Relaxed structures: I41/amd BaCu2O2(001) on P-4m2 InGaAs2(001) [zincblende (100)]

1 cell of BaCu2O2(001) on 2 of InGaAs2(001), with [010] along [110]; the film is strained by +2.6% and +2.6% in the plane and −1.9% along its normal. The learned potential PET-MAD placed the film on the substrate, for up to three pairs of terminations. DFT then relaxed up to 6 Å on each side of the interface, with the rest of the substrate held and the rest of the film rigid, and the same atoms of each slab alone.

The interface (16 As, 8 Ba, 16 Cu, 8 Ga, 8 In and 16 O atoms), relaxed in r2SCAN+rVV10:
72
Lattice="4.1287 4.1287 0 -4.1287 4.1287 0 0 0 56" pbc="T T F"
In 0 0.005 7.503
As 0.001 2.473 7.752
As 0.002 5.793 7.754
Ga -2.065 2.064 9.203
Ga 2.063 2.063 9.204
As -2.076 4.127 10.601
As 2.077 4.128 10.6
In 0 0 12.198
In 0 4.129 12.198
As 0 2.064 13.8
As 0 6.193 13.8
Ga -2.064 2.064 15.162
Ga 2.064 2.064 15.162
As -2.064 4.129 16.525
As 2.064 4.129 16.525
In 0 0 18.127
In 0 4.129 18.127
As 0 2.064 19.729
As 0 6.193 19.729
Ga -2.064 2.064 21.092
Ga 2.064 2.064 21.092
As -2.064 4.129 22.454
As 2.064 4.129 22.454
In 0 0 24.056
In 0 4.129 24.056
As -0.004 2.069 25.625
As 0.014 6.186 25.679
Ga 2.027 2.044 26.99
Ga -2.013 2.077 27.035
As -2.289 4.148 28.448
As 2.189 4.094 28.359
In -0.058 4.563 29.649
Cu -0.055 7.503 29.586
O 0.224 6.254 31.006
Ba -1.463 1.484 31.176
O 0.348 3.361 31.429
Cu 1.35 2.311 32.525
Cu -0.69 4.302 32.611
O -1.879 5.273 33.563
Ba 0.318 7.3 33.552
O 2.405 5.216 33.718
Cu -0.705 2.142 34.817
Cu 1.344 4.191 34.802
O 0.33 3.162 35.928
Ba -1.735 5.229 36.053
O 0.33 7.293 36.179
Cu 3.428 4.197 37.283
Cu 1.363 6.262 37.285
O 2.396 5.229 38.387
Ba 0.328 3.166 38.513
O -1.739 5.231 38.637
Cu -2.769 4.196 39.742
Cu -0.705 6.261 39.742
O 0.33 7.291 40.847
Ba 2.394 5.229 40.973
O 0.33 3.164 41.098
Cu 1.363 2.133 42.204
Cu -0.701 4.197 42.202
O -1.733 5.23 43.306
Ba 0.328 7.295 43.433
O 2.389 5.231 43.557
Cu -0.716 2.125 44.712
Cu 1.369 4.208 44.702
O 0.334 3.17 45.823
Ba -1.744 5.228 45.914
O 0.435 7.403 45.926
Cu 3.437 4.297 46.947
Cu 1.456 6.28 46.951
O 2.472 5.313 48.088
Cu -0.428 6.537 48.426
Ba 0.294 3.13 48.474
O -1.708 5.275 48.477

The strained slab of I41/amd BaCu2O2(001) alone (8 Ba, 16 Cu and 16 O atoms), relaxed in r2SCAN+rVV10:
40
Lattice="4.1287 4.1287 0 -4.1287 4.1287 0 0 0 30.72" pbc="T T F"
Ba 2.269 5.29 6.649
O 0.59 7.179 6.63
Cu -2.576 4.554 6.68
O 0.372 3.305 7.022
Cu 1.33 2.277 8.135
Cu -0.663 4.266 8.157
O -1.71 5.377 9.174
Ba 0.262 7.339 9.211
O 2.351 5.284 9.305
Cu -0.729 2.181 10.417
Cu 1.32 4.23 10.417
O 0.313 3.184 11.556
Ba -1.753 5.251 11.681
O 0.313 7.315 11.807
Cu 3.411 4.219 12.911
Cu 1.345 6.284 12.913
O 2.378 5.252 14.015
Ba 0.311 3.188 14.142
O -1.757 5.254 14.266
Cu -2.786 4.218 15.37
Cu -0.723 6.284 15.371
O 0.313 7.313 16.476
Ba 2.376 5.251 16.601
O 0.313 3.186 16.727
Cu 1.345 2.155 17.833
Cu -0.718 4.219 17.831
O -1.75 5.252 18.935
Ba 0.311 7.317 19.061
O 2.372 5.254 19.185
Cu -0.733 2.147 20.341
Cu 1.351 4.23 20.331
O 0.317 3.192 21.451
Ba -1.761 5.251 21.543
O 0.418 7.425 21.554
Cu 3.42 4.319 22.576
Cu 1.439 6.302 22.579
O 2.455 5.336 23.716
Ba 0.277 3.152 24.102
O -1.726 5.297 24.105
Cu -0.446 6.559 24.055

The interface (16 As, 8 Ba, 16 Cu, 8 Ga, 8 In and 16 O atoms), relaxed in r2SCAN+rVV10:
72
Lattice="4.1287 4.1287 0 -4.1287 4.1287 0 0 0 56" pbc="T T F"
As -2.066 3.893 7.444
As 2.061 4.356 7.443
Ga -2.064 6.188 7.412
In -0.003 4.122 9.134
In -0.003 8.253 9.131
As -0.003 2.058 10.752
As 0.005 6.189 10.753
Ga -2.064 2.064 12.106
Ga 2.064 2.064 12.106
As -2.064 4.129 13.469
As 2.064 4.129 13.469
In 0 0 15.07
In 0 4.129 15.07
As 0 2.064 16.672
As 0 6.193 16.672
Ga -2.064 2.064 18.035
Ga 2.064 2.064 18.035
As -2.064 4.129 19.398
As 2.064 4.129 19.398
In 0 0 20.999
In 0 4.129 20.999
As 0 2.064 22.601
As 0 6.193 22.601
Ga -2.064 2.064 23.964
Ga 2.064 2.064 23.964
As 2.092 4.131 25.288
As -2.09 4.125 25.36
In 0.05 4.162 26.875
In -0.057 0.089 26.974
As 0.331 2.143 28.566
As -0.016 6.173 28.58
Ga -1.907 2.604 29.292
Cu -1.311 5.127 30.235
O -1.96 3.381 30.975
Ba -0.191 0.259 31.216
O 2.063 2.37 31.634
Cu 1.197 3.517 32.723
Cu -0.911 5.704 32.775
Ba -1.915 2.666 33.669
O 0.371 4.809 33.679
O 0.133 0.561 33.806
Cu 1.181 1.601 34.904
Cu 3.232 3.645 34.91
O 2.202 2.626 36.038
Ba 0.137 4.693 36.163
O -1.926 2.628 36.288
Cu -0.894 1.597 37.394
Cu -2.957 3.661 37.393
O 0.139 0.565 38.496
Ba 2.2 2.63 38.623
O 0.133 4.695 38.747
Cu -0.896 3.659 39.852
Cu 1.167 5.725 39.852
O -1.926 2.626 40.957
Ba 0.137 0.564 41.082
O 2.203 2.628 41.208
Cu 1.172 3.661 42.312
Cu -0.894 5.726 42.314
O 0.139 4.693 43.416
Ba -1.928 2.63 43.543
O 0.133 0.567 43.666
Cu 1.157 1.589 44.822
Cu 3.241 3.671 44.812
O 2.207 2.633 45.932
O -1.821 2.738 46.036
Ba 0.129 4.692 46.024
Cu -0.8 1.615 47.061
Cu -2.948 3.761 47.057
O 0.216 0.648 48.197
Cu 1.444 6.001 48.536
Ba 2.167 2.594 48.583
O 0.164 4.739 48.587
